Relaxed point defects in LiGa3As2Te2 (P-4m2)

Each is one defect in a periodic cell, named by the atoms that it adds and removes. Nearby atoms may have rearranged, and its site needn't be the most stable one. Unless it was free, the lattice is the bulk crystal's, which may come from another functional.

One Ga vacancy (As16Ga23Li8Te16, net moment 1 μB), relaxed in r2SCAN:
63
Lattice="8.2246 8.2246 0 -8.2246 8.2246 0 0 16.4491 12.2874" pbc="T T T"
Li 4.024 4.215 0.049
Li 0.025 8.204 0.001
Li 0.03 12.359 0.032
Li 4.065 12.401 0.035
Li 0.052 4.171 0.066
Li 4.263 8.245 0.051
Li -4.288 8.329 0.111
Te -2.111 8.145 1.72
Te 2.114 8.414 1.724
Te -2.061 12.304 1.751
Te 6.146 12.305 1.762
Te -6.183 12.41 1.778
Te 2.049 12.677 1.832
Te -1.802 16.425 1.803
Te 2.281 17.285 2.925
Ga -6.169 14.459 3.241
Ga -2.004 10.216 3.317
Ga 2.063 10.468 3.335
Ga -2.012 14.343 3.399
Ga 6.19 14.343 3.401
Ga -2.036 18.51 3.412
Ga 2.124 14.653 3.608
As 4.125 18.3 4.648
As 0.014 10.3 4.737
As -4.13 14.419 4.688
As -4.126 18.505 4.739
As 0.037 22.655 4.732
As -0.008 14.41 4.847
As -0.021 18.512 4.782
As 4.194 14.331 4.869
Ga -4.23 12.319 6.004
Ga 0.005 8.238 6.13
Ga -4.132 16.444 6.122
Ga -0.011 20.59 6.12
Ga -0.02 12.321 6.161
Ga 4.162 16.381 6.211
Ga -0.057 16.492 6.178
Ga -4.092 20.491 6.197
As -2.146 12.28 7.446
As 2.05 12.305 7.542
As 2.049 16.447 7.52
As -6.174 16.454 7.524
As -2.103 16.473 7.548
As 2.038 20.555 7.504
As 6.198 16.473 7.571
As -2.048 20.564 7.571
Ga -2.146 14.367 8.833
Ga 2.053 14.386 8.888
Ga -6.17 18.489 8.942
Ga 2.072 18.501 8.899
Ga 6.147 18.522 8.942
Ga -2.07 22.637 8.946
Ga 2.049 22.62 8.892
Ga -2.063 18.514 8.955
Te -0.056 14.319 10.434
Te 0.029 18.55 10.54
Te 0.002 22.61 10.518
Te 4.096 22.658 10.512
Te -0.011 26.733 10.548
Te -4.117 18.542 10.573
Te 4.089 18.567 10.563
Te -4.157 22.69 10.561
Li -0.04 16.404 12.072
